Relaxed point defects in Pb5ZrTi4O15 (Cmm2)

Each is one defect in a periodic cell, named by the atoms that it adds and removes. Nearby atoms may have rearranged, and its site needn't be the most stable one. Unless it was free, the lattice is the bulk crystal's, which may come from another functional.

O in place of one Zr atom (O61Pb20Ti16Zr3, charge +4), loosely relaxed in r2SCAN:
100
Lattice="-5.5264 0 -8.7613 5.5264 0 -8.7613 -2.7632 -13.8224 0" pbc="T T T"
O -1.444 -4.072 -16.188
O -1.401 -9.621 -15.988
O -1.376 -6.841 -15.959
O -1.603 -12.403 -15.781
Ti 0.016 -2.796 -15.708
Ti -2.756 -10.863 -15.419
O -0.474 -2.715 -13.953
O -2.632 -5.183 -13.869
O 0.013 -8.227 -13.814
O -2.823 -10.783 -13.664
Pb -0.013 -10.853 -13.248
Pb 0.034 -5.55 -13.164
Pb -2.739 -8.246 -13.126
Pb -0.072 -0.062 -13.124
Pb -2.562 -2.972 -12.975
O -1.447 -12.325 -11.79
O -4.017 -4.154 -11.752
O -1.35 -9.579 -11.637
O -1.356 -6.864 -11.556
O 1.388 -6.887 -11.573
O 1.413 -4.113 -11.558
O -4.107 -9.62 -11.497
O 1.418 -9.64 -11.529
O -4.144 -6.863 -11.548
O -1.337 -4.15 -11.531
O -1.428 -1.468 -11.538
O 1.26 -1.361 -11.547
Zr 0.042 -13.737 -11.407
O -4.129 -12.397 -11.443
Ti -2.685 -11.008 -11.208
Ti 2.777 -5.562 -11.196
Ti -5.522 -8.284 -11.147
Ti 0.036 -8.288 -11.137
Ti -2.736 -5.604 -11.129
Ti 0.062 -2.779 -11.05
Zr -5.631 -13.815 -11.006
O 0.273 -13.075 -9.45
O -5.293 -3.065 -9.526
O -2.302 -11.037 -9.446
O -5.56 -8.302 -9.383
O -0.007 -8.255 -9.38
O 2.754 -5.552 -9.427
O -2.778 -5.509 -9.372
O 0.074 -2.786 -9.295
O -6.163 -13.809 -9.106
Pb 2.871 -2.811 -8.988
Pb -5.505 -5.549 -8.885
Pb -5.594 -10.867 -8.785
Pb -2.705 -8.314 -8.814
Pb 2.725 -8.205 -8.826
Pb 0.017 -5.557 -8.825
Pb -2.837 -2.897 -8.788
Pb -2.623 -13.705 -8.631
Pb 2.514 -13.36 -8.585
Pb -0.194 -11.277 -8.236
O 4.62 -1.381 -7.909
O 1.309 -9.683 -7.371
O 1.522 -1.461 -7.357
O -4.172 -9.602 -7.26
O 1.352 -4.193 -7.28
O -4.221 -12.293 -7.223
O -1.369 -9.684 -7.22
O -4.113 -6.931 -7.2
O -1.372 -6.92 -7.184
O 1.424 -6.914 -7.193
O -4.211 -4.264 -7.206
O -1.44 -4.154 -7.194
O -1.196 -1.321 -7.225
O -1.624 -12.356 -7.051
O 1.401 -12.208 -7.092
Ti 2.788 -5.427 -6.886
Ti -0.058 -2.886 -6.861
O -3.992 -1.685 -6.92
Ti -5.526 -8.171 -6.819
Ti 0.025 -8.207 -6.816
Ti -2.797 -5.569 -6.787
Zr -2.811 -0.029 -6.802
Ti -2.907 -10.96 -6.691
O 2.602 -0.897 -6.562
O 2.362 -1.06 -5.234
O 0.049 -8.316 -5.053
O -0.042 -2.82 -5.096
O -2.774 -5.518 -5.015
O -2.825 -10.851 -4.929
O -2.769 -0.058 -4.828
Pb 0.054 -0.114 -4.583
Pb 0.065 -10.927 -4.381
Pb -2.744 -8.246 -4.404
Pb 0.015 -5.554 -4.443
Pb -2.706 -2.878 -4.432
O -1.386 -12.47 -3.091
O -4.053 -12.345 -3.111
O -1.326 -4.21 -2.879
O 1.373 -1.463 -2.936
O -1.324 -9.7 -2.805
O -1.374 -6.932 -2.821
O -1.332 -1.453 -2.703
Ti -2.765 -11.075 -2.632
Ti 0.04 -2.827 -2.487
O -2.695 -11.449 -0.804

O in place of one Zr atom (O61Pb20Ti16Zr3, charge -2, atomic moments summing to 1.7 μB), loosely relaxed in r2SCAN:
100
Lattice="-5.5264 0 -8.7613 5.5264 0 -8.7613 -2.7632 -13.8224 0" pbc="T T T"
O -1.362 -9.613 -16.019
O -1.392 -6.929 -16.002
O -1.36 -4.249 -15.975
O -1.26 -1.601 -16.005
Ti -2.746 -10.972 -15.515
Ti 0.018 -2.852 -15.514
O -0.001 -8.285 -13.826
O -2.763 -5.544 -13.817
O -2.768 -10.934 -13.729
O -0.004 -2.887 -13.729
Pb 0.002 -10.947 -13.208
Pb -2.754 -8.279 -13.207
Pb 0.013 -5.549 -13.194
Pb -2.76 -2.902 -13.219
Pb 0.052 0 -13.18
O -4.131 -12.394 -11.651
O -4.174 -9.627 -11.665
O -4.117 -4.198 -11.663
O -1.41 -4.189 -11.658
O -1.365 -1.423 -11.65
O -1.45 -12.366 -11.643
O -1.38 -9.621 -11.626
O 1.38 -9.627 -11.621
O -4.144 -6.912 -11.609
O -1.375 -6.908 -11.61
O 1.382 -6.911 -11.608
O 1.384 -4.196 -11.621
O 1.313 -1.452 -11.645
Zr 2.765 0.001 -11.31
Ti -2.792 -10.992 -11.246
Ti -5.532 -8.254 -11.206
Ti 0.004 -8.279 -11.181
Ti -2.758 -5.568 -11.204
Ti 2.76 -5.543 -11.18
Ti -0.029 -2.823 -11.242
Zr -2.763 0 -11.041
O -2.831 -10.925 -9.496
O 2.832 -10.947 -9.497
O -5.461 -2.895 -9.493
O -0.066 -2.878 -9.492
O -5.529 -8.303 -9.449
O -0.001 -8.256 -9.427
O 2.765 -5.565 -9.426
O -2.761 -5.521 -9.447
O 0.002 -13.821 -9.347
O -5.527 -13.821 -9.123
Pb -5.531 -10.984 -8.753
Pb -2.741 -8.322 -8.82
Pb 2.74 -8.313 -8.816
Pb -5.548 -5.497 -8.818
Pb 0.024 -5.508 -8.816
Pb -2.763 -2.837 -8.752
Pb 0.003 -11.158 -8.661
Pb 2.761 -2.658 -8.655
Pb -2.437 -13.821 -8.597
Pb 5.195 -0.001 -8.592
O -1.507 -12.212 -7.257
O 1.506 -12.224 -7.252
O -4.166 -9.602 -7.264
O -4.127 -4.219 -7.262
O -1.403 -4.207 -7.257
O 1.255 -1.595 -7.253
O -1.404 -9.569 -7.215
O 1.395 -9.584 -7.21
O -4.145 -6.911 -7.239
O -1.371 -6.891 -7.241
O 1.382 -6.911 -7.245
O 1.368 -4.238 -7.208
O -6.929 -12.312 -7.115
O -4.126 -12.307 -7.119
O -4.162 -1.515 -7.116
O -1.36 -1.507 -7.119
Zr -2.764 0.001 -6.859
Ti -2.785 -10.965 -6.755
Ti 0.002 -8.265 -6.833
Ti -5.532 -8.246 -6.839
Ti -2.759 -5.574 -6.839
Ti 2.761 -5.556 -6.833
Ti -0.017 -2.849 -6.756
O -0.027 -13.8 -6.232
O 0 -8.279 -5.056
O -2.763 -5.535 -5.064
O -2.761 -10.933 -4.97
O 0.003 -2.886 -4.968
O 2.808 -0.04 -4.992
O -2.757 -0.001 -4.849
Pb 0.001 -10.922 -4.457
Pb -2.774 -8.272 -4.434
Pb -0.008 -5.543 -4.444
Pb -2.763 -2.875 -4.446
Pb -0.048 -0.006 -4.418
O -4.069 -12.372 -2.888
O -1.39 -12.398 -2.896
O -1.352 -9.633 -2.901
O -1.383 -4.199 -2.863
O -1.305 -1.453 -2.882
O 1.374 -1.432 -2.887
O -1.388 -6.913 -2.849
Ti -2.732 -11 -2.485
Ti 0.032 -2.83 -2.481

O in place of one Zr atom (O61Pb20Ti16Zr3, charge -4), loosely relaxed in r2SCAN:
100
Lattice="-5.5264 0 -8.7613 5.5264 0 -8.7613 -2.7632 -13.8224 0" pbc="T T T"
O -1.357 -9.617 -16.037
O -1.387 -6.935 -16.03
O -1.363 -4.251 -15.973
O -1.289 -1.579 -15.972
Ti -2.749 -10.979 -15.54
Ti -0.003 -2.833 -15.53
O 0.001 -8.271 -13.849
O -2.754 -5.597 -13.829
O -2.772 -10.961 -13.748
O -0.051 -2.846 -13.736
Pb -2.761 -2.771 -13.28
O -2.481 -0.377 -13.283
Pb -0.014 -10.977 -13.197
Pb -2.779 -8.277 -13.205
Pb -0.003 -5.54 -13.194
Pb -0.094 -0.03 -13.246
O -1.355 -9.626 -11.661
O 1.392 -9.617 -11.665
O 1.41 -4.205 -11.652
O -4.13 -12.358 -11.616
O -1.439 -12.339 -11.636
O -4.12 -9.582 -11.635
O -4.151 -6.897 -11.63
O -1.384 -6.924 -11.632
O 1.382 -6.91 -11.64
O -4.122 -4.197 -11.629
O -1.362 -4.23 -11.637
O 1.295 -1.467 -11.646
O -1.36 -1.507 -11.452
Zr 2.779 -0.002 -11.401
Ti -2.791 -10.993 -11.252
Ti -5.523 -8.306 -11.237
Ti 0.004 -8.277 -11.218
Ti 2.778 -5.552 -11.206
Ti -2.766 -5.536 -11.221
Ti -0.003 -2.841 -11.197
Zr -2.759 -0.017 -11.07
O -2.824 -10.895 -9.494
O 2.834 -10.934 -9.503
O -5.529 -8.316 -9.47
O 0.008 -8.264 -9.46
O -2.765 -5.521 -9.455
O -0.011 -13.821 -9.399
O 2.773 -5.563 -9.446
O -5.495 -2.925 -9.443
O 0.016 -2.937 -9.437
O -5.535 -13.816 -9.111
Pb -2.747 -8.315 -8.854
Pb -5.541 -11.011 -8.785
Pb 2.75 -8.314 -8.839
Pb -5.54 -5.486 -8.837
Pb 0.025 -5.499 -8.829
Pb -2.767 -2.809 -8.76
Pb 0.016 -11.145 -8.715
Pb 2.761 -2.647 -8.662
Pb 0.405 -0.012 -8.649
Pb 5.128 0.001 -8.603
O -1.514 -12.182 -7.359
O 1.488 -12.213 -7.263
O -4.16 -9.599 -7.287
O -4.143 -6.913 -7.265
O -1.371 -6.887 -7.275
O 1.388 -6.907 -7.277
O -4.129 -4.214 -7.259
O -1.395 -4.211 -7.263
O -1.392 -9.558 -7.232
O 1.397 -9.573 -7.223
O 1.383 -4.238 -7.199
O 1.273 -1.579 -7.225
O -6.936 -12.316 -7.134
O -4.127 -12.31 -7.124
O -4.176 -1.511 -7.132
O -1.366 -1.519 -7.128
Ti -5.528 -8.251 -6.857
Ti -2.757 -5.566 -6.854
Zr -2.762 -0.001 -6.879
Ti -2.783 -10.967 -6.818
Ti 0.003 -8.25 -6.846
Ti 2.764 -5.565 -6.838
Ti -0.005 -2.836 -6.769
O -0.435 -13.309 -5.45
O 0.001 -8.205 -5.079
O -2.754 -5.563 -5.085
O -2.704 -10.997 -5.019
O 0.022 -2.864 -4.976
O -2.786 -0.011 -4.871
Pb -2.577 -13.755 -4.583
Pb -0.014 -11.122 -4.617
Pb -2.74 -8.276 -4.443
Pb 0.016 -5.539 -4.437
Pb -2.74 -2.845 -4.423
O -1.4 -12.392 -2.895
O -4.091 -12.335 -2.88
O -1.369 -9.624 -2.898
O -1.391 -6.927 -2.877
O -1.369 -4.238 -2.883
O -1.392 -1.552 -2.819
O 1.304 -1.44 -2.783
Ti -2.732 -11.003 -2.5
Ti 0.012 -2.814 -2.445

O in place of one Zr atom (O61Pb20Ti16Zr3, charge +1, atomic moments summing to 0.9 μB), loosely relaxed in r2SCAN:
100
Lattice="-5.5264 0 -8.7613 5.5264 0 -8.7613 -2.7632 -13.8224 0" pbc="T T T"
Pb -0.466 -0.034 -16.78
O -1.256 -9.687 -16.009
O -1.409 -6.967 -15.977
O -1.344 -4.268 -15.929
Ti -2.703 -10.864 -15.514
Ti -0.005 -2.948 -15.465
O 0.007 -8.275 -13.812
O -2.789 -5.573 -13.792
O -2.685 -10.913 -13.747
O 0.067 -2.9 -13.702
Pb 0.003 -10.923 -13.184
Pb 0.012 -5.58 -13.159
Pb -2.792 -2.846 -13.236
Pb -2.718 -13.784 -13.093
Pb -2.744 -8.28 -13.133
O -1.409 -4.184 -11.668
O -1.384 -1.408 -11.718
O -4.096 -12.388 -11.609
O -1.349 -9.65 -11.555
O 1.4 -9.631 -11.637
O -4.141 -6.909 -11.571
O -1.364 -6.919 -11.569
O 1.397 -6.91 -11.576
O -4.117 -4.172 -11.623
O 1.392 -4.186 -11.573
O -1.406 -12.378 -11.536
O -4.121 -9.632 -11.541
O 1.311 -1.398 -11.522
Ti -0.02 -2.828 -11.276
Zr 2.861 -0.004 -11.325
Ti -5.508 -8.259 -11.15
Ti 0.028 -8.281 -11.17
Ti -2.758 -5.547 -11.205
Zr -5.548 -13.811 -11.071
Ti -2.744 -11.014 -11.12
Ti 2.775 -5.542 -11.149
O 2.765 -10.984 -9.485
O -5.523 -2.798 -9.48
O -0.155 -2.818 -9.515
O -2.754 -11.02 -9.354
O -5.509 -8.295 -9.384
O 0.049 -8.307 -9.405
O 2.792 -5.578 -9.385
O -2.767 -5.515 -9.437
O 3.426 -0.023 -9.401
O -2.706 -0.026 -9.15
Pb 2.769 -8.242 -8.853
Pb -5.526 -10.968 -8.832
Pb 0.151 -11.011 -8.821
Pb -2.725 -8.278 -8.843
Pb -5.554 -5.518 -8.827
Pb 0.025 -5.534 -8.837
Pb -2.796 -2.899 -8.848
Pb 0.004 -0.271 -8.778
Pb 2.76 -2.718 -8.662
O 1.15 -1.616 -7.359
O -1.349 -12.542 -7.255
O -7.065 -12.427 -7.299
O -1.285 -9.728 -7.257
O -1.388 -4.262 -7.287
O -4.38 -1.367 -7.264
O -4.085 -12.363 -7.158
O 1.441 -12.122 -7.188
O -4.084 -9.596 -7.215
O 1.465 -9.565 -7.226
O -1.405 -6.972 -7.236
O -4.163 -6.877 -7.241
O 1.362 -6.912 -7.242
O 1.384 -4.242 -7.215
O -4.091 -4.143 -7.225
O -1.466 -1.552 -7.171
O 4.101 -1.662 -7.043
Zr -5.518 -13.814 -6.852
Ti -2.793 -10.924 -6.833
Ti 0.009 -8.275 -6.831
Ti -5.513 -8.225 -6.819
Ti -2.747 -5.58 -6.826
Ti 2.736 -5.585 -6.797
Ti -0.036 -2.907 -6.784
O -0.47 -13.448 -6.618
O -0.421 -13.33 -5.313
O -2.685 -10.947 -5.086
O 0.015 -8.297 -5.061
O -2.744 -5.545 -5.059
O 0.002 -2.915 -5.006
O -2.801 0.001 -4.859
Pb -0.031 -0.007 -4.484
Pb 0.049 -10.889 -4.432
Pb -2.735 -8.251 -4.402
Pb 0.007 -5.548 -4.416
Pb -2.725 -2.912 -4.436
O -4.055 -12.34 -2.999
O -1.322 -1.5 -2.996
O -1.384 -12.377 -2.883
O -1.332 -9.635 -2.851
O 1.356 -1.409 -2.941
O -1.376 -6.923 -2.795
O -1.379 -4.208 -2.842
Ti -2.717 -11.009 -2.477
Ti 0.019 -2.81 -2.473

O in place of one Zr atom (O61Pb20Ti16Zr3, charge +5, atomic moments summing to 0.9 μB), loosely relaxed in r2SCAN:
100
Lattice="-5.5264 0 -8.7613 5.5264 0 -8.7613 -2.7632 -13.8224 0" pbc="T T T"
O -1.443 -4.074 -16.214
O -1.407 -9.615 -15.977
O -1.382 -6.826 -15.939
O -1.593 -12.404 -15.774
Ti -0.007 -2.805 -15.688
Ti -2.752 -10.868 -15.408
O -2.639 -5.098 -13.875
O -0.566 -2.737 -13.941
O 0.011 -8.229 -13.802
O -2.826 -10.793 -13.653
Pb -0.009 -10.856 -13.248
Pb 0.028 -5.563 -13.151
Pb -2.741 -8.26 -13.12
Pb -0.066 -0.048 -13.12
Pb -2.555 -2.967 -12.914
O -1.442 -12.331 -11.786
O -4.006 -4.16 -11.748
O -1.352 -9.585 -11.627
O 1.387 -6.893 -11.563
O 1.422 -4.113 -11.56
O -1.419 -1.477 -11.565
O 1.28 -1.368 -11.552
O -4.112 -9.629 -11.49
O 1.418 -9.648 -11.516
O -4.143 -6.867 -11.541
O -1.357 -6.872 -11.546
O -1.332 -4.157 -11.494
Zr 0.048 -13.733 -11.402
O -4.122 -12.423 -11.408
Ti -2.684 -11.007 -11.207
Ti 2.775 -5.575 -11.207
Ti -5.524 -8.288 -11.142
Ti 0.036 -8.299 -11.125
Ti -2.731 -5.622 -11.108
Zr -5.637 -13.812 -11.007
Ti 0.082 -2.784 -11.039
O -5.31 -3.033 -9.541
O 0.29 -13.079 -9.447
O -2.309 -11.052 -9.442
O -5.567 -8.297 -9.377
O -0.006 -8.255 -9.369
O -2.783 -5.519 -9.351
O 2.76 -5.535 -9.435
O 0.089 -2.77 -9.287
Pb 2.907 -2.872 -9.066
O -3.461 -0.029 -9.117
Pb -5.503 -5.57 -8.878
Pb -5.607 -10.855 -8.785
Pb -2.708 -8.32 -8.807
Pb 2.72 -8.204 -8.809
Pb 0.013 -5.567 -8.831
Pb -2.86 -2.911 -8.786
Pb -2.665 -13.638 -8.687
Pb 2.516 -13.368 -8.564
Pb -0.177 -11.279 -8.233
O 4.582 -1.397 -7.871
O 1.309 -9.687 -7.362
O 1.595 -1.432 -7.369
O -4.22 -12.301 -7.263
O -4.179 -9.603 -7.251
O 1.358 -4.163 -7.302
O -1.367 -9.695 -7.218
O -4.123 -6.929 -7.189
O -1.379 -6.924 -7.172
O 1.414 -6.896 -7.177
O -4.221 -4.255 -7.194
O -1.449 -4.154 -7.184
O -1.176 -1.311 -7.232
O -1.627 -12.369 -7.074
O 1.405 -12.217 -7.076
Ti 2.783 -5.405 -6.89
Ti -0.079 -2.897 -6.878
O -4.025 -1.678 -6.883
Ti -5.537 -8.17 -6.805
Ti 0.024 -8.206 -6.812
Ti -2.806 -5.579 -6.779
Zr -2.81 -0.034 -6.799
Ti -2.907 -10.958 -6.704
O 2.561 -0.766 -6.639
O 2.451 -0.986 -5.312
O -0.035 -2.829 -5.111
O 0.045 -8.327 -5.048
O -2.778 -5.52 -5.005
O -2.821 -10.865 -4.944
O -2.729 -0.058 -4.832
Pb 0.043 -0.101 -4.594
Pb 0.052 -10.92 -4.38
Pb -2.743 -8.259 -4.407
Pb 0.019 -5.565 -4.449
Pb -2.693 -2.884 -4.45
O -1.395 -12.493 -3.079
O -4.045 -12.348 -3.122
O 1.449 -1.519 -3.03
O -1.321 -4.199 -2.876
O -1.326 -9.71 -2.797
O -1.373 -6.934 -2.823
O -1.274 -1.421 -2.713
Ti -2.772 -11.073 -2.608
Ti 0.037 -2.832 -2.511
O -2.705 -11.452 -0.791

O in place of one Zr atom (O61Pb20Ti16Zr3, charge +3, atomic moments summing to 0.8 μB), loosely relaxed in r2SCAN:
100
Lattice="-5.5264 0 -8.7613 5.5264 0 -8.7613 -2.7632 -13.8224 0" pbc="T T T"
O -0.853 -1.4 -16.551
O -1.419 -4.07 -16.164
O -1.349 -9.65 -15.96
O -1.384 -6.86 -15.953
O -1.595 -12.433 -15.785
Ti 0.046 -2.814 -15.644
Ti -2.745 -10.86 -15.385
O -2.638 -5.181 -13.866
O -0.417 -2.757 -13.879
O 0.009 -8.244 -13.783
O -2.778 -10.85 -13.621
Pb -0.024 -10.889 -13.2
Pb -2.747 -8.264 -13.121
Pb 0.038 -5.561 -13.143
Pb -0.058 -0.033 -13.092
Pb -2.554 -2.973 -12.979
O -4.02 -4.156 -11.764
O -1.462 -12.357 -11.636
O -4.158 -9.615 -11.615
O -1.379 -9.591 -11.571
O -4.149 -6.866 -11.567
O 1.381 -6.898 -11.559
O 1.405 -4.135 -11.553
O 1.281 -1.396 -11.575
O -4.185 -12.42 -11.547
O 1.4 -9.652 -11.54
O -1.361 -6.873 -11.544
O -1.352 -4.145 -11.524
O -1.423 -1.46 -11.527
Zr 0.046 -13.767 -11.389
Ti -2.787 -11.002 -11.219
Ti -5.55 -8.288 -11.194
Ti 2.768 -5.564 -11.183
Ti 0.031 -8.309 -11.118
Ti -2.745 -5.603 -11.134
Ti 0.063 -2.779 -11.048
Zr -2.897 -0.007 -11.007
O -5.324 -3.044 -9.559
O 0.437 -13.391 -9.426
O -2.778 -10.955 -9.449
O -5.543 -8.328 -9.425
O 0.034 -8.26 -9.356
O 2.769 -5.554 -9.413
O -2.803 -5.498 -9.379
O 0.084 -2.769 -9.298
O -3.451 -0.02 -9.11
Pb -5.507 -5.551 -8.872
Pb 2.938 -2.734 -8.943
Pb -5.506 -10.864 -8.8
Pb -2.723 -8.324 -8.816
Pb 2.741 -8.209 -8.764
Pb 0.035 -5.557 -8.815
Pb -2.847 -2.886 -8.792
Pb -2.614 -13.668 -8.666
Pb 2.513 -13.384 -8.543
Pb -0.072 -11.198 -8.434
O 1.549 -1.407 -7.353
O -4.171 -9.592 -7.252
O 1.386 -4.138 -7.29
O -4.189 -12.308 -7.229
O -1.561 -12.272 -7.2
O -1.367 -9.615 -7.206
O 1.405 -9.572 -7.175
O -4.118 -6.934 -7.188
O -1.358 -6.868 -7.201
O 1.405 -6.843 -7.193
O -4.2 -4.269 -7.232
O -1.436 -4.124 -7.208
O -1.165 -1.293 -7.247
O 1.42 -12.158 -7.109
Ti 2.779 -5.416 -6.889
Ti -0.052 -2.867 -6.887
O -3.942 -1.712 -6.894
Ti -5.527 -8.195 -6.79
Ti 0.015 -8.216 -6.798
Ti -2.785 -5.577 -6.799
Zr -2.801 -0.021 -6.81
Ti -2.851 -10.948 -6.743
O 2.578 -0.784 -6.547
O 2.366 -1.028 -5.225
O -0.029 -2.814 -5.119
O -2.793 -10.88 -4.97
O -0.007 -8.26 -5.03
O -2.767 -5.522 -5.027
O -2.768 -0.032 -4.84
Pb 0.01 -0.133 -4.581
Pb -0.003 -5.572 -4.469
Pb 0.005 -10.959 -4.439
Pb -2.767 -8.276 -4.411
Pb -2.723 -2.879 -4.443
O -1.409 -12.479 -3.087
O -4.072 -12.348 -3.103
O 1.383 -1.479 -2.958
O -1.335 -4.223 -2.887
O -1.351 -9.707 -2.836
O -1.388 -6.931 -2.826
O -1.31 -1.474 -2.827
Ti -2.766 -11.094 -2.602
Ti 0.038 -2.854 -2.528
O -2.728 -11.445 -0.795

O in place of one Zr atom (O61Pb20Ti16Zr3, charge -1, atomic moments summing to 2.6 μB), loosely relaxed in r2SCAN:
100
Lattice="-5.5264 0 -8.7613 5.5264 0 -8.7613 -2.7632 -13.8224 0" pbc="T T T"
O -1.362 -9.614 -16.021
O -1.392 -6.928 -16.002
O -1.361 -4.247 -15.978
Ti -2.731 -10.953 -15.521
Ti 0.026 -2.871 -15.523
O 0.002 -8.287 -13.829
O -2.762 -5.545 -13.812
O -2.76 -10.929 -13.742
O 0.005 -2.895 -13.744
Pb -2.706 -13.821 -13.176
Pb 0.005 -10.939 -13.208
Pb -2.754 -8.272 -13.194
Pb 0.01 -5.554 -13.186
Pb -2.762 -2.907 -13.21
O -4.127 -12.394 -11.653
O -4.171 -9.628 -11.654
O -1.362 -1.425 -11.652
O -1.447 -12.365 -11.645
O -1.376 -9.623 -11.623
O 1.378 -9.631 -11.617
O -4.144 -6.911 -11.602
O -1.375 -6.909 -11.605
O 1.383 -6.912 -11.606
O -4.12 -4.194 -11.649
O -1.407 -4.188 -11.648
O 1.387 -4.194 -11.616
O 1.316 -1.454 -11.647
Zr 2.768 0.001 -11.344
Ti -2.79 -10.995 -11.24
Ti -5.531 -8.256 -11.202
Ti 0.005 -8.277 -11.181
Ti -2.758 -5.566 -11.2
Ti 2.76 -5.546 -11.18
Ti -0.027 -2.819 -11.234
Zr -2.762 0.001 -11.042
O 2.823 -10.97 -9.489
O -2.819 -10.936 -9.489
O -5.475 -2.87 -9.483
O -0.058 -2.866 -9.483
O -5.531 -8.294 -9.443
O 0 -8.253 -9.424
O 2.766 -5.572 -9.423
O -2.761 -5.526 -9.441
O 2.79 0 -9.344
O -5.536 -13.82 -9.128
Pb -5.531 -10.99 -8.776
Pb -2.745 -8.311 -8.827
Pb 2.744 -8.301 -8.822
Pb -5.544 -5.507 -8.823
Pb 0.019 -5.521 -8.821
Pb -2.757 -2.83 -8.772
Pb 0.005 -11.094 -8.692
Pb 2.748 -2.723 -8.686
Pb -2.356 -13.807 -8.535
Pb 5.099 -0.018 -8.499
O -1.474 -12.196 -7.256
O 1.488 -12.221 -7.25
O -4.17 -9.61 -7.266
O -4.122 -4.207 -7.263
O -1.403 -4.206 -7.259
O 1.272 -1.599 -7.254
O -4.098 -12.333 -7.153
O -1.405 -9.568 -7.221
O 1.389 -9.595 -7.213
O -4.145 -6.909 -7.243
O -1.369 -6.891 -7.239
O 1.384 -6.913 -7.238
O 1.372 -4.232 -7.211
O 4.227 -1.618 -7.237
O -4.202 -1.482 -7.151
O -6.943 -12.322 -7.139
O -1.353 -1.5 -7.142
Zr -2.763 0.001 -6.87
Ti -2.791 -10.952 -6.767
Ti 0.002 -8.26 -6.826
Ti -5.53 -8.244 -6.84
Ti -2.757 -5.575 -6.839
Ti 2.76 -5.562 -6.825
Ti -0.028 -2.862 -6.762
O -0.033 -13.799 -6.205
O -0.002 -8.278 -5.052
O -2.764 -5.533 -5.066
O -2.767 -10.926 -4.987
O -0.002 -2.89 -4.981
O 2.809 -0.042 -4.968
O -2.759 -0.001 -4.856
Pb 0 -10.918 -4.449
Pb -2.771 -8.27 -4.428
Pb -0.007 -5.546 -4.433
Pb -2.762 -2.883 -4.445
Pb -0.05 -0.008 -4.425
O -4.069 -12.371 -2.897
O -1.393 -12.398 -2.904
O -1.354 -9.635 -2.891
O -1.385 -4.195 -2.858
O -1.305 -1.452 -2.891
O 1.371 -1.431 -2.892
O -1.386 -6.913 -2.846
Ti -2.733 -11.007 -2.48
Ti 0.029 -2.823 -2.476

O in place of one Zr atom (O61Pb20Ti16Zr3, charge -3, atomic moments summing to 0.9 μB), loosely relaxed in r2SCAN:
100
Lattice="-5.5264 0 -8.7613 5.5264 0 -8.7613 -2.7632 -13.8224 0" pbc="T T T"
O -1.359 -9.625 -16.026
O -1.388 -6.938 -16.024
O -1.361 -4.253 -15.975
O -1.289 -1.593 -15.979
Ti -2.762 -10.991 -15.523
Ti 0.003 -2.835 -15.523
O 0.004 -8.28 -13.839
O -2.753 -5.579 -13.825
O -2.758 -10.959 -13.733
O -0.032 -2.863 -13.731
O -2.475 -0.306 -13.422
Pb -2.734 -2.825 -13.279
Pb -0.015 -10.96 -13.209
Pb -2.766 -8.275 -13.213
Pb 0.01 -5.549 -13.198
Pb 0.037 -0.004 -13.199
O -4.144 -9.597 -11.663
O -1.36 -9.624 -11.654
O -4.116 -4.196 -11.655
O -1.377 -4.216 -11.652
O -4.12 -12.364 -11.61
O -1.438 -12.352 -11.641
O 1.391 -9.631 -11.65
O -4.145 -6.902 -11.629
O -1.378 -6.92 -11.626
O 1.386 -6.914 -11.631
O 1.403 -4.206 -11.643
O 1.317 -1.47 -11.645
O -1.348 -1.477 -11.531
Zr 2.765 -0.005 -11.34
Ti -2.795 -10.981 -11.25
Ti -5.522 -8.274 -11.233
Ti 0.006 -8.279 -11.205
Ti -2.758 -5.547 -11.223
Ti 2.773 -5.55 -11.199
Ti -0.012 -2.844 -11.212
Zr -2.74 -0.008 -11.073
O 2.824 -10.95 -9.506
O -2.832 -10.878 -9.498
O -5.525 -8.308 -9.471
O -2.763 -5.513 -9.461
O -5.466 -2.898 -9.494
O -0.014 -2.927 -9.457
O 0.006 -8.263 -9.449
O 2.771 -5.568 -9.442
O 2.755 -0.008 -9.37
O -5.542 -13.818 -9.126
Pb -5.54 -10.997 -8.776
Pb -2.742 -8.316 -8.845
Pb 2.745 -8.317 -8.823
Pb -5.54 -5.492 -8.828
Pb 0.026 -5.504 -8.823
Pb -2.767 -2.823 -8.764
Pb 0.014 -11.148 -8.691
Pb 2.765 -2.656 -8.661
Pb 0.382 -0.019 -8.623
Pb 5.14 0.001 -8.573
O -1.524 -12.183 -7.364
O -4.16 -9.593 -7.284
O -4.146 -6.907 -7.253
O -1.368 -6.884 -7.254
O 1.39 -6.916 -7.261
O -4.127 -4.21 -7.269
O -1.4 -4.207 -7.265
O 1.465 -12.233 -7.221
O -1.392 -9.557 -7.232
O 1.392 -9.585 -7.213
O 1.381 -4.245 -7.201
O 1.276 -1.596 -7.246
O -6.953 -12.329 -7.126
O -4.141 -12.298 -7.118
O -4.176 -1.509 -7.123
O -1.36 -1.508 -7.119
Ti -5.529 -8.254 -6.851
Zr -2.76 0 -6.893
Ti -2.784 -10.966 -6.806
Ti 0.002 -8.257 -6.84
Ti -2.757 -5.566 -6.849
Ti 2.766 -5.566 -6.838
Ti -0.006 -2.839 -6.772
O -0.473 -13.401 -5.527
O -0.005 -8.247 -5.066
O -2.756 -5.547 -5.076
O -2.701 -10.962 -5.01
O 0.014 -2.879 -4.979
O -2.793 -0.002 -4.869
Pb -0.046 -11.021 -4.522
Pb 0.009 -5.538 -4.452
Pb -2.761 -13.807 -4.438
Pb -2.757 -8.272 -4.448
Pb -2.748 -2.866 -4.442
O -4.07 -12.371 -2.906
O -1.39 -12.396 -2.917
O -1.356 -9.635 -2.906
O -1.387 -6.919 -2.872
O -1.374 -4.21 -2.88
O -1.332 -1.483 -2.889
O 1.344 -1.425 -2.883
Ti -2.733 -10.999 -2.497
Ti 0.032 -2.828 -2.488
